Relaxed surfaces of Ti5Ge4 (Pnma)

Miller indices refer to the conventional cell with roughly a = 6.7 Å, b = 12.8 Å, c = 6.8 Å. A slab's termination, or an adsorbate's site, needn't be the most stable one. Unless it was free, the lattice is the bulk crystal's, which may come from another functional.

A (231) slab (80 Ge and 100 Ti atoms), relaxed in r2SCAN:
180
Lattice="15.0617 0 0 -3.125 15.6138 0 0 0 26.7139" pbc="T T F"
Ge 3.777 5.971 7.517
Ti 14.209 2.369 7.578
Ti 7.11 8.403 7.654
Ge 8.258 10.616 7.709
Ge 11.706 10.568 7.842
Ge 9.913 13.979 7.868
Ti -1.501 8.756 8.006
Ge 6.153 14.965 8.025
Ge 10.061 3.084 8.178
Ti 5.615 10.724 8.236
Ge 3.056 11.017 8.179
Ti 1.084 12.769 8.199
Ge 8.436 6.433 8.293
Ge -0.977 11.222 8.291
Ge 6.23 3.028 8.374
Ge 0.668 7.644 8.373
Ge 1.006 3.776 8.533
Ti 3.418 8.369 8.504
Ti 7.615 13.034 8.526
Ti 5.138 0.67 8.591
Ti 3.673 3.378 8.637
Ti -2.63 13.337 8.563
Ti 1.588 1.348 8.705
Ti -0.954 5.58 8.726
Ti 10.024 8.676 8.732
Ti 11.561 0.732 8.784
Ti 8.265 1.469 8.838
Ge 14.384 0.25 8.911
Ge 12.43 3.52 8.865
Ti 4.085 13.528 8.939
Ge -0.313 14.712 8.924
Ti 10.687 5.555 9.049
Ti 5.777 5.709 8.974
Ti 10.035 11.681 9.399
Ti 2.164 5.922 9.494
Ti 0.927 10.014 9.539
Ge 5.719 8.464 9.639
Ge 12.394 7.381 9.679
Ti 8.147 4.183 9.751
Ti 7.545 10.298 10.25
Ge 2.216 12.208 10.402
Ge 5.74 12.242 10.357
Ge 6.9 0.002 10.462
Ge 3.493 1.292 10.497
Ti 9.978 14.358 10.543
Ti 12.527 10.024 10.558
Ti -0.476 12.512 10.593
Ti 14.094 2.303 10.659
Ti 10.648 2.891 10.798
Ge 4.042 4.746 10.805
Ti 6.482 15.022 10.836
Ti 8.076 7.324 10.861
Ge 2.279 8.179 10.903
Ti 4.062 10.268 10.945
Ge 11.995 12.589 10.9
Ti 1.491 14.623 10.924
Ge 0.115 4.909 10.973
Ge 8.105 12.735 11.041
Ti 5.735 2.569 11.103
Ti 12.601 5.03 11.105
Ge 9.788 9.535 11.097
Ti -2.007 15.334 11.097
Ti 2.026 3.181 11.166
Ti -0.391 7.542 11.196
Ge 11.819 0.715 11.428
Ge 9.865 5.247 11.414
Ge 8.408 1.993 11.457
Ge 6.475 5.241 11.494
Ti 4.575 7.213 11.543
Ti 11.124 7.514 11.888
Ge -0.284 10.181 11.9
Ti 3.99 13.362 11.933
Ge 6.415 9.083 12.199
Ti 2.078 5.877 12.359
Ti 10.006 11.778 12.427
Ge 12.465 2.965 12.813
Ti 1.391 12.017 12.844
Ge -0.377 14.008 12.753
Ge 11.238 14.033 12.787
Ge 0.796 1.71 12.856
Ti 7.089 0.472 13.047
Ti 6.398 11.732 13.047
Ti 8.532 14.222 13.12
Ti 3.474 1.095 13.228
Ti 8.059 3.973 13.191
Ge 13.043 6.489 13.217
Ti 4.597 4.59 13.335
Ge 11.383 9.81 13.271
Ti -1.957 11.96 13.338
Ge 5.966 14.33 13.325
Ti 13.589 0.76 13.379
Ge 9.096 6.634 13.389
Ti 1.957 9.003 13.376
Ge 3.678 11.154 13.443
Ti 10.128 1.378 13.523
Ti -0.349 4.255 13.486
Ge 2.019 14.475 13.497
Ti 6.53 6.742 13.594
Ti 11.098 4.878 13.667
Ti 8.663 9.232 13.667
Ge 5.722 2.385 13.901
Ge 2.329 3.64 13.858
Ge 3.823 6.931 13.927
Ti -1.391 8.947 13.87
Ge 0.377 6.955 13.961
Ti 5.055 9.186 14.287
Ti -2.078 15.087 14.355
Ge 8.646 11.881 14.515
Ti 11.072 7.602 14.781
Ge 0.284 10.783 14.814
Ti 3.938 13.45 14.825
Ge 11.712 0.109 15.22
Ti 10.486 13.751 15.171
Ge 8.322 0.103 15.3
Ge 9.778 3.357 15.257
Ge 6.368 4.635 15.286
Ti 1.099 2.169 15.548
Ti 0.391 13.422 15.518
Ti 5.585 0.32 15.609
Ti 12.452 2.781 15.611
Ti 2.007 5.63 15.617
Ge 5.273 11.429 15.616
Ge 3.01 0.441 15.741
Ge 6.956 8.229 15.673
Ti 13.571 6.341 15.79
Ge 3.067 8.375 15.814
Ti 11 10.696 15.769
Ge -2.279 12.785 15.811
Ge 14.145 0.605 15.909
Ti 7.539 2.459 15.916
Ti 8.58 5.942 15.878
Ti 6.985 13.64 15.853
Ti 4.093 3.047 16.055
Ti 0.476 8.452 16.121
Ge -0.368 4.058 16.217
Ti 5.084 6.606 16.171
Ti 2.535 10.94 16.155
Ge 11.287 5.348 16.252
Ge 12.845 8.756 16.312
Ge 9.322 8.722 16.357
Ti 7.517 10.666 16.464
Ti 10.039 1.167 16.963
Ge 2.668 13.583 17.034
Ge 9.343 12.499 17.075
Ti -0.927 10.95 17.175
Ti -2.164 15.042 17.22
Ti 5.027 9.283 17.315
Ti 9.285 15.255 17.74
Ti 4.375 15.409 17.665
Ge 5.757 1.83 17.849
Ge 3.803 5.1 17.803
Ge 0.313 6.252 17.79
Ti 10.977 7.436 17.774
Ti 9.922 3.881 17.876
Ti 6.626 4.618 17.93
Ti 1.537 4.002 18.009
Ti 5.038 12.288 17.982
Ti 0.954 15.384 17.988
Ti 14.513 1.972 18.077
Ti 13.049 4.68 18.123
Ge 2.119 1.574 18.181
Ti 2.63 7.627 18.151
Ti 7.447 7.93 18.187
Ti 11.644 12.595 18.21
Ge 11.957 2.322 18.34
Ge -0.668 13.32 18.341
Ge 0.977 9.742 18.423
Ge 6.626 14.53 18.421
Ge 8.126 2.266 18.536
Ti -1.084 8.195 18.515
Ge 12.005 9.947 18.535
Ti 9.447 10.24 18.478
Ge 8.909 5.998 18.689
Ti 1.501 12.208 18.708
Ge 5.149 6.985 18.846
Ge 3.356 10.396 18.872
Ge 6.804 10.348 19.005
Ti 3.977 2.981 19.136
Ti 7.952 12.561 19.06
Ge 11.285 14.993 19.197

A (241) slab (80 Ge and 100 Ti atoms), relaxed in r2SCAN:
180
Lattice="15.0617 0 0 5.8745 17.4961 0 0 0 25.6462" pbc="T T F"
Ge 5.842 14.327 7.553
Ti 10.022 0.547 7.719
Ge 15.937 9.571 7.654
Ge 12.092 9.463 7.787
Ti 4.903 11.907 7.891
Ge 3.86 4.758 8.03
Ge 15.195 5.761 8.015
Ge 6.943 10.235 7.957
Ti 9.526 9.679 8.195
Ti 16.779 12.031 8.182
Ti 11.693 12.074 8.182
Ge 11.892 14.885 8.249
Ge 18.32 9.904 8.294
Ge 2.181 1.298 8.353
Ti 10.08 3.579 8.43
Ti 10.983 7.142 8.391
Ti 7.46 7.811 8.367
Ti 6.879 16.523 8.437
Ge 5.712 1.388 8.497
Ti 14.157 7.979 8.489
Ge 18.542 13.979 8.537
Ge 12.08 1.807 8.577
Ge 8.108 2.012 8.595
Ti 17.408 7.226 8.556
Ti 7.8 12.62 8.594
Ti 13.342 16.961 8.714
Ti 14.623 1.515 8.82
Ti 1.554 3.854 8.766
Ti 6.383 4.164 8.771
Ge 5.232 6.738 8.771
Ge 8.661 5.616 8.896
Ti 13.112 4.427 9.078
Ti 14.02 10.749 9.117
Ge 15.636 15.978 9.196
Ti 18.305 16.701 9.357
Ti 10.061 16.994 9.479
Ge 8.291 14.914 9.661
Ti 3.964 2.663 9.796
Ti 13.901 13.946 9.815
Ge 9.823 11.538 9.913
Ge 9.34 7.957 10.233
Ti 4.875 8.974 10.186
Ge 5.99 11.613 10.185
Ge 12.787 6.726 10.298
Ti 16.499 9.654 10.292
Ti 18.489 11.797 10.291
Ti 10.557 13.989 10.33
Ti 5.557 14.261 10.283
Ti 9.914 1.055 10.353
Ge 15.781 12.109 10.482
Ge 20.615 16.996 10.488
Ti 3.906 5.508 10.606
Ti 11.577 9.341 10.559
Ti 7.927 9.958 10.607
Ge 11.233 3.307 10.658
Ge 14.745 3.355 10.68
Ge 12.33 12.001 10.657
Ti 17.088 14.444 10.682
Ti 8.505 3.633 10.82
Ti 15.468 6.188 10.79
Ge 12.312 15.923 10.768
Ti 1.448 1.424 10.946
Ti 10.507 5.764 10.858
Ti 6.974 6.506 11.006
Ge 14.251 8.84 11.029
Ge 5.911 3.75 11.187
Ge 2.604 7.569 11.212
Ti 6.433 1.157 11.266
Ge 2.039 3.938 11.296
Ti 7.946 12.82 11.4
Ti 13.071 1.47 11.51
Ge 3.716 0.722 11.728
Ge 17.184 16.871 11.777
Ti 7.835 16.053 11.969
Ti 12.978 4.672 12.057
Ge 18.901 13.523 12.226
Ti 14.497 16.327 12.207
Ge 18.344 9.961 12.258
Ge 15.011 13.722 12.306
Ge 6.664 8.732 12.453
Ti 13.986 11.06 12.462
Ti 10.457 11.685 12.518
Ti 12.433 13.834 12.491
Ge 8.694 1.55 12.566
Ti 19.473 16.05 12.569
Ge 8.615 5.406 12.75
Ti 5.523 11.356 12.73
Ti 3.908 3.142 12.809
Ti 12.978 7.552 12.828
Ti 16.958 11.98 12.818
Ge 9.73 14.097 12.76
Ti 10.966 16.39 12.838
Ge 5.144 5.434 12.886
Ti 9.351 8.175 12.916
Ge 6.259 14.125 12.896
Ge 0.306 0.486 13.081
Ti 10.463 3.481 13.077
Ti 4.417 7.846 13.128
Ti 2.441 5.697 13.155
Ti 15.95 8.472 13.184
Ge 8.21 10.799 13.193
Ge 14.925 5.81 13.34
Ti 15.439 3.205 13.439
Ge 11.035 6.008 13.42
Ge 11.591 9.57 13.388
Ti 16.958 14.86 13.59
Ti 7.039 3.479 13.678
Ge 5.284 1.313 13.919
Ge 12.752 2.66 13.869
Ti 10.991 0.566 14.136
Ti 6.928 6.711 14.246
Ge 12.835 15.593 14.35
Ti 2.566 0.878 14.38
Ge 12.27 11.963 14.434
Ge 8.963 15.781 14.459
Ge 15.685 10.692 14.617
Ti 7.9 13.026 14.64
Ti 7.551 0.612 14.7
Ti 19.428 13.768 14.788
Ti 6.369 15.898 14.826
Ge 2.562 3.609 14.878
Ti 14.467 13.343 14.857
Ti 12.848 5.087 14.964
Ge 2.544 7.531 14.989
Ti 6.947 9.573 15.039
Ti 10.968 14.024 15.04
Ge 15.191 16.176 14.966
Ge 18.703 16.225 14.988
Ti 18.359 10.19 15.087
Ge 9.321 2.535 15.158
Ge 14.155 7.423 15.164
Ti 14.147 0.981 15.293
Ti 4.317 5.542 15.316
Ge 17.149 12.805 15.348
Ti 9.317 5.27 15.363
Ti 11.447 7.735 15.356
Ti 13.437 9.877 15.354
Ge 5.534 11.574 15.413
Ge 8.884 7.919 15.461
Ti 9.999 10.558 15.46
Ge 5.051 7.994 15.734
Ti 16.035 5.586 15.831
Ti 10.91 16.869 15.85
Ge 6.583 4.618 15.985
Ti 4.813 2.538 16.167
Ti 11.631 2.83 16.289
Ge 14.299 3.553 16.45
Ti 15.916 8.783 16.529
Ti 16.823 15.104 16.568
Ge 6.213 13.915 16.75
Ti 9.438 0.521 16.826
Ti 1.532 2.571 16.932
Ge 9.642 12.794 16.875
Ti 8.491 15.368 16.876
Ti 13.32 15.678 16.88
Ge 0.891 0.024 17.051
Ge 11.981 0.228 17.069
Ge 3.287 0.648 17.149
Ge 11.394 5.553 17.11
Ti 7.074 6.912 17.052
Ti 12.528 12.306 17.09
Ti 7.995 3.009 17.209
Ti 15.778 11.552 17.157
Ti 19.855 15.952 17.216
Ge 6.819 0.737 17.293
Ti 7.413 11.721 17.279
Ti 18.952 12.389 17.255
Ge 2.982 4.647 17.397
Ge 11.615 9.628 17.352
Ti 3.181 7.457 17.464
Ti 13.157 7.5 17.464
Ti 5.348 9.853 17.452
Ge 14.741 13.77 17.631
Ge 11.014 14.774 17.616
Ge 7.931 9.297 17.689
Ti 9.971 7.624 17.755
Ti 14.039 1.488 17.927
Ge 17.844 10.068 17.859
Ge 13.999 9.96 17.992
Ge 9.032 5.204 18.093

A (241) slab (80 Ge and 100 Ti atoms), relaxed in r2SCAN:
180
Lattice="15.0617 0 0 5.8745 17.4961 0 0 0 26.2812" pbc="T T F"
Ti 2.127 4.612 7.497
Ge 12.982 5.52 7.945
Ge 17.941 10.262 7.875
Ge 4.083 6.177 8.042
Ge 9.173 5.388 8.101
Ti 17.054 7.819 8.246
Ge 0.897 0.656 8.332
Ge 12.237 1.678 8.309
Ti 6.626 5.626 8.49
Ti 8.765 7.995 8.509
Ti 13.823 7.98 8.512
Ge 15.372 5.85 8.642
Ge 8.947 10.831 8.587
Ti 8.056 3.057 8.692
Ti 4.521 3.751 8.723
Ti 18.993 12.443 8.745
Ge 5.094 14.72 8.693
Ti 12.992 16.974 8.75
Ti 11.229 3.906 8.805
Ge 8.619 14.815 8.762
Ti 14.489 3.148 8.884
Ti 4.818 8.543 8.896
Ge 15.593 9.911 8.865
Ti 10.394 12.89 9.021
Ge 14.988 15.226 8.981
Ge 10.976 15.429 9.045
Ti 3.432 0.091 9.09
Ge 2.259 2.665 9.085
Ti 17.538 14.932 9.127
Ti 19.533 17.278 9.074
Ge 5.726 1.52 9.21
Ti 10.168 0.368 9.391
Ti 11.078 6.682 9.453
Ge 12.616 11.944 9.727
Ti 15.393 12.627 9.709
Ti 7.122 12.92 9.791
Ge 5.34 10.845 9.983
Ti 6.896 16.07 10.127
Ge 6.87 7.466 10.218
Ti 10.958 9.879 10.163
Ge 6.417 3.897 10.529
Ge 3.043 7.553 10.526
Ti 12.873 14.454 10.501
Ge 9.849 2.659 10.609
Ti 1.952 4.898 10.587
Ti 13.564 5.59 10.611
Ti 15.546 7.725 10.623
Ti 7.602 9.908 10.649
Ti 17.668 10.201 10.612
Ge 12.837 8.041 10.821
Ge 17.691 12.923 10.811
Ti 0.975 1.421 10.92
Ti 8.66 5.274 10.868
Ti 4.955 5.877 10.887
Ge 9.387 7.93 10.985
Ti 14.149 10.369 11.013
Ge 14.172 16.732 10.975
Ge 17.674 16.781 10.985
Ti 12.546 2.129 11.072
Ge 9.356 11.851 11.086
Ti 11.457 17.055 11.145
Ti 7.571 1.692 11.165
Ti 4.021 2.441 11.318
Ge 11.326 4.765 11.347
Ti 19.426 14.851 11.299
Ge 14.746 3.5 11.52
Ti 9.38 14.591 11.52
Ge 8.853 17.184 11.507
Ge 20.033 17.366 11.606
Ti 5.004 8.752 11.72
Ti 16.001 14.892 11.805
Ge 14.227 12.824 12.104
Ge 6.643 14.139 12.052
Ti 4.88 11.993 12.298
Ti 10.045 0.596 12.372
Ti 11.56 12.245 12.511
Ge 15.4 5.908 12.601
Ge 15.964 9.461 12.556
Ge 12.062 9.647 12.652
Ge 3.746 4.662 12.79
Ti 11.043 6.988 12.785
Ti 7.509 7.603 12.836
Ti 9.488 9.766 12.815
Ge 11.658 14.945 12.826
Ti 16.525 11.997 12.884
Ge 5.683 1.335 13.059
Ti 10.043 3.466 13.131
Ti 2.579 7.296 13.075
Ge 6.79 10.024 13.08
Ti 6.846 16.566 13.116
Ge 2.209 1.366 13.201
Ti 6.421 4.094 13.207
Ti 14.018 7.923 13.15
Ge 18.378 10.055 13.223
Ti 8.028 12.32 13.166
Ti 1.491 3.787 13.445
Ti 13.411 16.889 13.397
Ti 14.573 1.624 13.466
Ti 13.018 4.402 13.496
Ge 5.253 6.728 13.491
Ge 18.278 13.941 13.455
Ge 11.999 1.743 13.63
Ge 8.098 1.929 13.725
Ge 8.661 5.482 13.68
Ti 18.375 16.641 13.771
Ti 14.016 10.793 13.909
Ti 9.994 16.893 13.984
Ge 8.23 14.747 14.229
Ge 15.708 16.062 14.177
Ti 13.935 13.994 14.476
Ti 3.996 2.638 14.562
Ge 9.903 11.52 14.675
Ge 9.315 7.89 14.761
Ge 6.021 11.702 14.774
Ti 5.494 14.295 14.761
Ge 12.735 6.624 14.934
Ti 4.978 8.949 14.963
Ti 10.51 14.034 14.982
Ti 16.491 9.697 15.117
Ti 18.478 11.831 15.136
Ti 11.515 9.26 15.209
Ge 20.58 17.035 15.195
Ti 9.912 1.02 15.268
Ge 14.674 3.46 15.297
Ge 12.261 12.105 15.296
Ge 15.764 12.153 15.306
Ti 4.045 5.513 15.394
Ti 15.401 6.116 15.414
Ti 8.025 9.969 15.361
Ge 11.224 3.349 15.46
Ge 12.244 15.963 15.47
Ti 1.397 1.481 15.633
Ti 6.393 1.189 15.67
Ti 8.515 3.664 15.658
Ti 10.497 5.8 15.67
Ti 7.047 6.492 15.694
Ge 14.212 8.73 15.672
Ge 5.956 3.837 15.755
Ge 2.582 7.492 15.752
Ti 17.062 14.432 15.78
Ti 13.103 1.511 16.118
Ge 2.13 3.924 16.063
Ti 7.978 12.816 16.154
Ge 3.659 0.545 16.298
Ti 7.752 15.966 16.49
Ti 14.542 16.259 16.572
Ge 17.319 16.942 16.555
Ti 12.983 4.708 16.829
Ti 13.893 11.021 16.89
Ge 18.335 9.869 17.072
Ge 6.741 8.725 17.197
Ti 5.567 11.299 17.191
Ti 10.402 11.607 17.208
Ge 18.96 13.457 17.236
Ti 12.398 13.954 17.155
Ge 14.947 13.66 17.3
Ti 19.542 15.995 17.26
Ge 8.468 1.479 17.416
Ti 4.181 2.846 17.386
Ti 9.573 8.242 17.397
Ti 12.832 7.483 17.477
Ti 16.944 11.912 17.532
Ge 6.255 14.071 17.519
Ti 10.942 16.443 17.537
Ge 8.689 5.54 17.64
Ti 4.479 7.639 17.558
Ti 16.005 8.333 17.589
Ge 9.78 14.166 17.588
Ge 15.115 0.559 17.694
Ti 10.238 3.41 17.769
Ti 15.296 3.394 17.773
Ti 2.373 5.763 17.791
Ge 8.103 10.734 17.949
Ti 7.007 3.571 18.035
Ge 11.824 9.712 17.972
Ge 4.917 5.213 18.239
Ge 14.888 6.001 18.18
Ge 11.079 5.869 18.336
Ge 6.12 1.128 18.406
Ti 6.872 6.777 18.784

A (132) slab (80 Ge and 100 Ti atoms), relaxed in r2SCAN with the first 65 atoms held:
180
Lattice="14.9202 0 0 2.8703 15.6626 0 0 0 26.8342" pbc="T T F"
Ti 9.525 1.03 11.191
Ti 13.249 4.468 11.192
Ge 3.777 6.392 11.227
Ti 14.341 14.211 11.244
Ti 1.064 0.459 11.299
Ge 6.965 1.789 11.322
Ti 10.792 8.812 11.261
Ti 6.465 11.694 11.348
Ti 4.862 3.813 11.418
Ge 1.835 9.559 11.409
Ge 11.755 14.128 11.362
Ti 16.402 12.07 11.516
Ge 15.094 2.812 11.629
Ge 8.185 13.947 11.618
Ti 12.924 11.783 11.922
Ti 10.835 5.773 12.103
Ge 6.104 8.947 12.275
Ge 8.627 10.191 12.271
Ti 3.896 13.365 12.442
Ti 1.807 7.355 12.623
Ge 11.686 0.663 12.916
Ge 6.546 5.191 12.927
Ti 13.249 7.068 13.029
Ge 12.895 9.579 13.137
Ti 9.869 15.325 13.127
Ge 4.895 1.687 13.223
Ti 10.797 3.017 13.246
Ge 2.976 5.01 13.184
Ti 8.265 7.445 13.197
Ti 15.31 4.927 13.301
Ti 3.939 10.326 13.284
Ge 10.954 12.746 13.318
Ti 2.335 2.446 13.354
Ti 16.402 14.67 13.353
Ge 14.767 12.651 13.453
Ge 8.953 4.749 13.553
Ti 7.319 2.73 13.652
Ge 12.767 4.654 13.687
Ti 4.862 7.074 13.722
Ti 8.411 12.473 13.705
Ti 6.465 14.955 13.652
Ge 1.035 0.051 13.783
Ti 15.455 9.956 13.808
Ge 5.825 12.391 13.822
Ti 12.924 14.384 13.759
Ti 13.852 2.075 13.878
Ge 10.825 7.822 13.869
Ti 10.472 10.332 13.977
Ge 9.164 1.075 14.089
Ge 2.254 12.209 14.078
Ti 6.994 10.045 14.383
Ti 4.905 4.035 14.564
Ge 15.094 7.21 14.735
Ge 2.696 8.453 14.731
Ti 12.886 11.627 14.902
Ti 10.797 5.617 15.083
Ge 15.536 3.453 15.388
Ge 8.627 14.588 15.376
Ti 7.319 5.331 15.489
Ge 11.966 3.272 15.644
Ge 6.965 7.841 15.597
Ti 3.939 13.587 15.587
Ti 4.866 1.279 15.707
Ti 2.335 5.707 15.657
Ge 16.756 15.611 15.683
Ge 5.293 13.321 7.314
Ge 2.966 12.374 7.419
Ti 12.945 1.279 7.683
Ti 13.506 10.684 7.734
Ge 3.511 8.698 7.993
Ge 8.74 4.22 8.088
Ge 14.89 8.566 8.095
Ge 1.897 5.012 8.172
Ti 10.227 10.515 8.203
Ge 9.754 13.045 8.246
Ge 5.091 0.739 8.254
Ge 8.827 0.295 8.369
Ti 7.727 6.491 8.386
Ti 12.31 8.485 8.401
Ti 10.363 2.391 8.524
Ge 12.799 3.683 8.538
Ge 9.779 8.012 8.532
Ge 5.875 8.238 8.453
Ti 5.163 10.914 8.486
Ti 3.905 3.146 8.569
Ti 15.984 13.831 8.606
Ti 14.354 5.936 8.687
Ge 14.902 0.264 8.775
Ti 2.581 0.383 8.779
Ti 7.171 2.15 8.835
Ti 4.212 6.155 8.751
Ti 16.843 10.53 8.906
Ti 7.243 13.846 8.896
Ge 14.077 15.572 8.939
Ti 15.352 2.882 9.021
Ge 7.838 11.384 9.022
Ge 6.116 4.491 9.134
Ti 12.292 13.288 9.085
Ti 10.771 5.534 9.155
Ti 1.831 7.502 9.54
Ti 3.918 13.525 9.531
Ge 14.566 11.915 9.718
Ge 12.02 10.669 9.865
Ti 9.806 15.085 9.872
Ti 7.759 9.095 9.992
Ge 12.496 6.957 10.447
Ti 12.906 1.39 10.583
Ge 2.649 2.37 10.571
Ti 4.288 8.795 10.566
Ge 8.928 6.784 10.719
Ti 14.196 9.179 10.741
Ge 10.865 3.392 10.775
Ti 1.774 4.763 10.782
Ti 6.331 6.662 10.796
Ge 3.895 11.311 10.751
Ti 4.567 0.746 10.855
Ti 8.301 4.169 10.926
Ti 9.887 12.027 10.878
Ge 16.893 14.525 10.898
Ge 5.793 14.416 10.968
Ge 14.905 6.519 11.133
Ti 12.946 8.607 15.736
Ti 9.361 3.197 15.805
Ge 5.041 11.003 15.792
Ti 11.304 0.715 15.858
Ge 8.813 10.868 15.883
Ti 10.451 12.923 15.9
Ge 6.788 2.881 16.117
Ge 3.042 3.006 16.085
Ti 13.857 5.37 16.145
Ti 15.42 13.226 16.081
Ti 1.361 1.001 16.154
Ti 2.478 10.74 16.204
Ti 7.032 12.633 16.227
Ge 12.852 14.004 16.236
Ge 4.912 6.06 16.298
Ti 9.526 8.213 16.267
Ge 14.8 10.611 16.288
Ti 7.936 0.356 16.449
Ti 4.514 8.595 16.427
Ge 6.157 15.026 16.417
Ge 11.227 10.434 16.562
Ti 15.954 8.281 17.017
Ti 13.905 2.307 17.116
Ge 11.711 6.738 17.131
Ge 9.159 5.501 17.282
Ti 6.966 9.88 17.478
Ti 4.889 3.907 17.59
Ti 11.41 4.111 17.919
Ti 12.954 11.861 17.857
Ge 2.694 12.899 17.865
Ge 9.677 1.791 18.042
Ti 1.416 3.458 17.997
Ge 15.912 5.977 18.037
Ti 8.377 14.546 17.988
Ti 6.953 6.89 18.051
Ti 3.343 1.308 18.193
Ti 16.562 15.233 18.175
Ti 7.839 3.524 18.312
Ti 4.599 11.244 18.255
Ti 9.374 11.456 18.331
Ge 5.906 1.548 18.36
Ti 3.536 6.604 18.388
Ti 4.901 14.242 18.421
Ge 2.933 9.185 18.514
Ge 13.946 9.385 18.478
Ge 10.919 13.724 18.511
Ti 13.362 14.99 18.499
Ti 11.416 8.909 18.61
Ti 15.998 10.908 18.614
Ge 12.038 1.422 18.669
Ge 0.837 1.002 18.781
Ge 13.927 4.338 18.768
Ti 13.5 6.878 18.796
Ge 6.917 12.398 18.837
Ge 8.828 8.812 18.924
Ge 14.988 13.172 18.918
Ge 5.291 8.621 19.03
Ti 7.92 0.474 19.332
Ti 10.222 6.709 19.262

A (201) slab (64 Ge and 80 Ti atoms), relaxed in r2SCAN:
144
Lattice="12.7931 0 0 0 15.0617 0 0 0 26.731" pbc="T T F"
Ge 3.198 0.822 7.336
Ge 3.198 12.286 7.344
Ge 6.925 11.98 7.739
Ge 12.265 11.98 7.739
Ti 9.595 11.535 7.856
Ge 9.595 8.983 8.003
Ti 1.37 14.014 8.162
Ti 5.026 14.014 8.162
Ge 9.595 4.777 8.261
Ti 3.198 8.103 8.414
Ge 0.525 8.277 8.364
Ge 5.871 8.277 8.364
Ti 1.574 10.648 8.476
Ti 4.823 10.648 8.476
Ti 1.19 5.795 8.789
Ti 5.206 5.795 8.789
Ti 8.064 6.914 8.754
Ti 11.126 6.914 8.754
Ge 6.985 0.885 8.919
Ge 12.205 0.885 8.919
Ti 1.641 2.125 8.973
Ti 4.755 2.125 8.973
Ti 9.595 1.032 9.313
Ge 3.198 4.111 9.319
Ti 8.072 13.655 9.288
Ti 11.118 13.655 9.288
Ti 7.543 3.544 9.568
Ti 11.647 3.544 9.568
Ge 3.198 0.113 9.74
Ti 7.608 10.091 9.71
Ti 11.582 10.091 9.71
Ti 3.198 12.574 9.961
Ge 0.45 12.461 10.153
Ge 5.947 12.461 10.153
Ge 3.198 9.852 10.277
Ge 3.198 6.455 10.386
Ge 9.595 8.262 10.407
Ge 9.595 11.74 10.417
Ge 6.937 5.778 10.712
Ge 12.252 5.778 10.712
Ti 9.595 5.591 10.853
Ge 9.595 3.011 11.025
Ti 1.192 8.031 11.029
Ti 5.204 8.031 11.029
Ge 9.595 14.171 11.254
Ti 3.198 2.125 11.378
Ge 0.535 2.338 11.397
Ge 5.862 2.338 11.397
Ti 1.214 14.688 11.418
Ti 5.182 14.688 11.418
Ti 1.62 4.618 11.468
Ti 4.776 4.618 11.468
Ti 7.969 1 11.694
Ti 11.221 1 11.694
Ti 1.608 11.103 11.942
Ti 4.788 11.103 11.942
Ti 8.022 7.528 12.309
Ti 11.168 7.528 12.309
Ge 6.916 9.786 12.322
Ge 12.273 9.786 12.322
Ti 9.595 10.028 12.341
Ti 7.614 12.482 12.318
Ti 11.576 12.482 12.318
Ge 3.198 13.035 12.461
Ge 3.198 9.104 12.723
Ti 7.617 4.058 12.78
Ti 11.573 4.058 12.78
Ti 3.198 6.551 12.965
Ge 0.511 6.391 13.166
Ge 5.886 6.391 13.166
Ge 3.198 0.377 13.285
Ge 3.198 3.872 13.332
Ge 9.595 2.191 13.399
Ge 9.595 5.685 13.446
Ge 6.907 14.733 13.565
Ge 12.282 14.733 13.565
Ti 9.595 14.573 13.766
Ti 1.22 2.004 13.951
Ti 5.176 2.004 13.951
Ge 9.595 12.02 14.008
Ge 9.595 8.088 14.27
Ti 1.217 8.642 14.413
Ti 5.18 8.642 14.413
Ti 3.198 11.096 14.39
Ge 0.52 11.338 14.41
Ge 5.877 11.338 14.41
Ti 1.625 13.595 14.423
Ti 4.771 13.595 14.423
Ti 8.005 10.021 14.789
Ti 11.185 10.021 14.789
Ti 1.572 5.062 15.037
Ti 4.824 5.062 15.037
Ti 8.017 1.444 15.263
Ti 11.173 1.444 15.263
Ge 6.931 3.725 15.334
Ge 12.258 3.725 15.334
Ti 7.611 6.436 15.313
Ti 11.579 6.436 15.313
Ti 9.595 3.937 15.353
Ge 3.198 6.953 15.477
Ge 3.198 3.051 15.706
Ti 7.589 13.093 15.702
Ti 11.601 13.093 15.702
Ti 3.198 0.472 15.878
Ge 0.541 0.284 16.019
Ge 5.856 0.284 16.019
Ge 3.198 9.384 16.314
Ge 3.198 12.862 16.324
Ge 9.595 14.669 16.345
Ge 9.595 11.272 16.454
Ge 6.846 8.663 16.578
Ge 12.343 8.663 16.578
Ti 9.595 8.55 16.77
Ge 9.595 5.95 16.991
Ti 1.211 11.033 17.021
Ti 5.185 11.033 17.021
Ti 1.146 2.518 17.163
Ti 5.25 2.518 17.163
Ge 9.595 1.951 17.412
Ti 3.198 5.03 17.418
Ti 1.675 7.469 17.443
Ti 4.721 7.469 17.443
Ti 8.038 3.937 17.758
Ti 11.152 3.937 17.758
Ge 0.588 5.177 17.812
Ge 5.808 5.177 17.812
Ti 7.587 0.268 17.942
Ti 11.603 0.268 17.942
Ti 1.667 14.21 17.977
Ti 4.73 14.21 17.977
Ti 7.97 10.476 18.255
Ti 11.219 10.476 18.255
Ti 9.595 13.021 18.317
Ge 6.922 12.847 18.367
Ge 12.268 12.847 18.367
Ge 3.198 1.285 18.47
Ti 7.767 7.11 18.569
Ti 11.423 7.11 18.569
Ge 3.198 12.141 18.728
Ti 3.198 9.589 18.876
Ge 0.529 9.144 18.992
Ge 5.868 9.144 18.992
Ge 9.595 5.241 19.395
Ge 9.595 8.838 19.387
